Relaxed structures: P63/mmc Be(0001) on Fd-3m MgAl2O4(100)

15 cells of Be(0001) on 2 of MgAl2O4(100), with [25-70] along [001]; the film is strained by +0.8% and −3.0% in the plane and +0.1% along its normal. The learned potential PET-MAD placed the film on the substrate, for up to three pairs of terminations. DFT then relaxed up to 6 Å on each side of the interface, with the rest of the substrate held and the rest of the film rigid, and the same atoms of each slab alone.

The interface (Al36Be90Mg18O72), relaxed in r2SCAN+rVV10:
216
Lattice="5.7005 5.7005 0 -5.7005 5.7005 0 0 0 43.2" pbc="T T F"
O 1.285 3.203 6.883
O 1.285 8.903 6.883
O -1.613 4.568 7.431
O 4.088 4.568 7.431
Al -0.041 3.941 7.517
Al -0.041 9.642 7.517
Mg -2.949 3.095 8.054
Mg 2.751 3.095 8.054
O -0.086 1.124 9.127
O -0.086 6.825 9.127
Al -1.517 5.614 9.166
Al 4.183 5.614 9.166
O -2.915 6.973 9.233
O 2.785 6.973 9.233
O 0.094 4.374 9.257
O 0.094 10.075 9.257
O -2.986 4.439 9.503
O 2.715 4.439 9.503
Al -4.354 5.754 9.491
Al 1.347 5.754 9.491
Mg 0.008 2.702 10.297
Mg 0.008 8.403 10.297
O -1.615 5.713 11.176
O 4.086 5.713 11.176
Al -2.866 4.282 11.34
Al 2.835 4.283 11.34
O -4.141 5.779 11.295
O 1.56 5.779 11.295
Al -2.831 7.149 11.32
Al 2.87 7.149 11.32
O -1.575 2.849 11.42
O 1.573 2.844 11.443
O -1.575 8.55 11.42
O 1.573 8.545 11.443
Mg -0.061 5.698 12.343
Mg 5.639 5.698 12.343
O -2.85 4.122 13.234
O 2.85 4.122 13.234
O -2.85 7.279 13.234
O 2.85 7.279 13.234
Al -1.425 2.85 13.342
Al 1.425 2.85 13.342
Al -1.425 8.551 13.342
Al 1.425 8.551 13.342
O 0 1.578 13.45
O 0 4.122 13.45
O 0 7.279 13.45
O 0 9.823 13.45
Mg -2.85 5.7 14.35
Mg 2.85 5.7 14.35
O -1.272 2.85 15.249
O 1.272 2.85 15.249
O -1.272 8.551 15.249
O 1.272 8.551 15.249
Al 0 1.425 15.357
Al 0 4.275 15.357
Al 0 7.126 15.357
Al 0 9.976 15.357
O -4.429 5.7 15.466
O -1.272 5.701 15.466
O 1.272 5.7 15.466
O 4.429 5.7 15.466
Mg -2.85 2.85 16.365
Mg 2.85 2.85 16.365
O 0 1.272 17.265
O 0 4.429 17.265
O 0 6.972 17.265
O 0 10.129 17.265
Al -4.275 5.7 17.373
Al -1.425 5.7 17.373
Al 1.425 5.7 17.373
Al 4.275 5.7 17.373
O -2.85 4.429 17.481
O 2.85 4.429 17.481
O -2.85 6.972 17.481
O 2.85 6.972 17.481
Mg 0 2.85 18.381
Mg 0 8.551 18.381
O -4.122 5.7 19.28
O -1.578 5.7 19.28
O 1.578 5.701 19.28
O 4.122 5.7 19.28
Al -2.85 4.275 19.388
Al 2.85 4.275 19.388
Al -2.85 7.126 19.388
Al 2.85 7.126 19.388
O -1.578 2.85 19.497
O 1.578 2.85 19.497
O -1.578 8.551 19.497
O 1.578 8.551 19.497
Mg 0.001 11.38 20.343
Mg -0.015 5.658 20.436
O 2.83 4.134 21.326
O -2.826 4.156 21.335
O -2.824 7.248 21.311
O 2.837 7.273 21.301
O -0.008 1.53 21.448
Al -1.444 2.824 21.386
Al 1.443 2.803 21.399
Al -1.442 8.557 21.396
Al 1.446 8.6 21.392
O 0.022 4.028 21.524
O 0.043 7.316 21.456
O -0.012 9.83 21.453
Mg 2.864 5.725 22.499
Mg -2.717 5.752 22.652
Al -0.024 1.304 23.271
O -1.325 2.681 23.345
O 1.282 2.703 23.264
O -0.874 5.643 23.32
Al 0.028 7.178 23.294
O -1.276 8.579 23.342
O 1.228 8.648 23.278
Al -0.035 9.994 23.307
Al -0.12 4.039 23.462
O 4.498 5.654 23.488
O -4.488 5.667 23.713
O 1.597 6.304 23.994
Mg 2.749 8.088 24.532
Mg 2.762 2.918 24.635
O -2.495 6.812 25.025
O 0.477 4.087 25.131
Al -3.733 5.645 25.434
O -3.271 3.97 25.528
Al 1.118 5.647 25.582
O 3.276 7.24 26.328
Be -1.853 7 26.494
Be 0.183 3.682 26.715
Be -3.646 3.871 27.082
Be 3.992 6.004 27.122
Be -1.76 9.453 27.243
Be 0.31 1.447 27.343
Be -1.624 2.574 27.307
Be 0.08 8.314 27.335
Be 0.161 10.628 27.341
Be 2.036 7.137 27.366
Be 2.072 2.592 27.474
Be 2.028 4.807 27.548
Be -1.666 4.94 27.468
Be 0.122 6.084 27.505
Be -3.578 6.084 27.649
Be -2.268 3.732 29.13
Be 5.289 6.082 29.127
Be 1.512 8.32 29.075
Be -0.383 2.59 29.166
Be -4.209 4.907 29.214
Be -0.365 4.893 29.224
Be 3.408 4.909 29.152
Be 1.532 6.038 29.245
Be -2.256 8.297 29.166
Be -0.417 9.463 29.17
Be 1.538 3.724 29.259
Be -2.263 6.008 29.27
Be -4.18 7.179 29.262
Be -0.368 7.172 29.251
Be 3.4 7.194 29.253
Be 0.217 1.458 30.995
Be -1.677 2.6 30.991
Be 2.128 2.616 31.02
Be 0.219 3.744 30.977
Be -3.576 3.762 30.955
Be -1.677 4.883 31.021
Be 2.12 4.895 31.022
Be -3.584 6.018 31.03
Be 0.222 6.034 31.021
Be 4.011 6.047 30.97
Be -1.676 7.167 30.972
Be 2.108 7.179 30.988
Be 0.215 8.332 30.993
Be -1.693 9.462 30.972
Be 0.208 10.595 30.993
Be -0.375 2.613 32.789
Be -2.275 3.753 32.789
Be 1.525 3.753 32.789
Be -4.176 4.893 32.789
Be -0.375 4.893 32.789
Be 3.425 4.893 32.789
Be -2.275 6.033 32.789
Be 1.525 6.033 32.789
Be 5.325 6.033 32.789
Be -4.176 7.173 32.789
Be -0.375 7.173 32.789
Be 3.425 7.173 32.789
Be -2.275 8.313 32.789
Be 1.525 8.313 32.789
Be -0.375 9.453 32.789
Be 0.22 1.472 34.574
Be -1.681 2.612 34.574
Be 2.12 2.612 34.574
Be -3.581 3.752 34.574
Be 0.22 3.752 34.574
Be -1.681 4.892 34.574
Be 2.12 4.892 34.574
Be -3.581 6.032 34.574
Be 0.22 6.032 34.574
Be 4.02 6.032 34.574
Be -1.68 7.172 34.574
Be 2.12 7.172 34.574
Be 0.22 8.312 34.574
Be -1.681 9.453 34.574
Be 0.22 10.593 34.574
Be -0.374 2.612 36.408
Be -2.274 3.752 36.408
Be 1.526 3.752 36.408
Be -4.175 4.893 36.408
Be -0.374 4.893 36.408
Be 3.426 4.893 36.408
Be -2.274 6.033 36.408
Be 1.526 6.033 36.408
Be 5.326 6.033 36.408
Be -4.175 7.173 36.408
Be -0.374 7.173 36.408
Be 3.426 7.173 36.408
Be -2.274 8.313 36.408
Be 1.526 8.313 36.408
Be -0.374 9.453 36.408

The strained slab of P63/mmc Be(0001) alone (Be90), relaxed in r2SCAN+rVV10:
90
Lattice="5.7005 5.7005 0 -5.7005 5.7005 0 0 0 22.4" pbc="T T F"
Be 0.162 1.454 6.645
Be -1.738 2.594 6.645
Be 2.063 2.594 6.645
Be -3.638 3.734 6.645
Be 0.162 3.734 6.645
Be -1.738 4.874 6.645
Be 2.063 4.874 6.645
Be -3.638 6.014 6.645
Be 0.162 6.014 6.645
Be 3.963 6.014 6.645
Be -1.738 7.154 6.645
Be 2.063 7.154 6.645
Be 0.162 8.294 6.645
Be -1.738 9.435 6.645
Be 0.162 10.575 6.645
Be -0.41 2.594 8.489
Be -2.31 3.734 8.489
Be 1.49 3.734 8.489
Be -4.211 4.874 8.489
Be -0.41 4.874 8.489
Be 3.39 4.874 8.489
Be -2.311 6.014 8.489
Be 1.49 6.014 8.489
Be 5.29 6.014 8.489
Be -4.211 7.154 8.489
Be -0.41 7.154 8.489
Be 3.39 7.154 8.489
Be -2.311 8.294 8.489
Be 1.49 8.294 8.489
Be -0.41 9.434 8.489
Be 0.182 1.454 10.287
Be -1.718 2.594 10.287
Be 2.082 2.594 10.287
Be -3.618 3.734 10.287
Be 0.182 3.734 10.287
Be -1.718 4.874 10.287
Be 2.082 4.874 10.287
Be -3.618 6.014 10.287
Be 0.182 6.014 10.287
Be 3.983 6.014 10.287
Be -1.718 7.154 10.287
Be 2.082 7.154 10.287
Be 0.182 8.294 10.287
Be -1.718 9.434 10.287
Be 0.182 10.575 10.287
Be -0.411 2.594 12.089
Be -2.311 3.734 12.089
Be 1.489 3.734 12.089
Be -4.211 4.874 12.089
Be -0.411 4.874 12.089
Be 3.389 4.874 12.089
Be -2.311 6.014 12.089
Be 1.489 6.014 12.089
Be 5.29 6.014 12.089
Be -4.211 7.154 12.089
Be -0.411 7.154 12.089
Be 3.389 7.154 12.089
Be -2.311 8.294 12.089
Be 1.489 8.294 12.089
Be -0.411 9.434 12.089
Be 0.184 1.453 13.874
Be -1.716 2.593 13.874
Be 2.084 2.593 13.874
Be -3.616 3.733 13.874
Be 0.184 3.733 13.874
Be -1.716 4.873 13.874
Be 2.084 4.873 13.874
Be -3.616 6.013 13.874
Be 0.184 6.013 13.874
Be 3.984 6.013 13.874
Be -1.716 7.153 13.874
Be 2.084 7.153 13.874
Be 0.184 8.293 13.874
Be -1.716 9.434 13.874
Be 0.184 10.574 13.874
Be -0.41 2.593 15.707
Be -2.31 3.733 15.707
Be 1.49 3.733 15.707
Be -4.21 4.874 15.707
Be -0.41 4.874 15.707
Be 3.39 4.874 15.707
Be -2.31 6.014 15.707
Be 1.49 6.014 15.707
Be 5.29 6.014 15.707
Be -4.21 7.154 15.707
Be -0.41 7.154 15.707
Be 3.39 7.154 15.707
Be -2.31 8.294 15.707
Be 1.49 8.294 15.707
Be -0.41 9.434 15.707
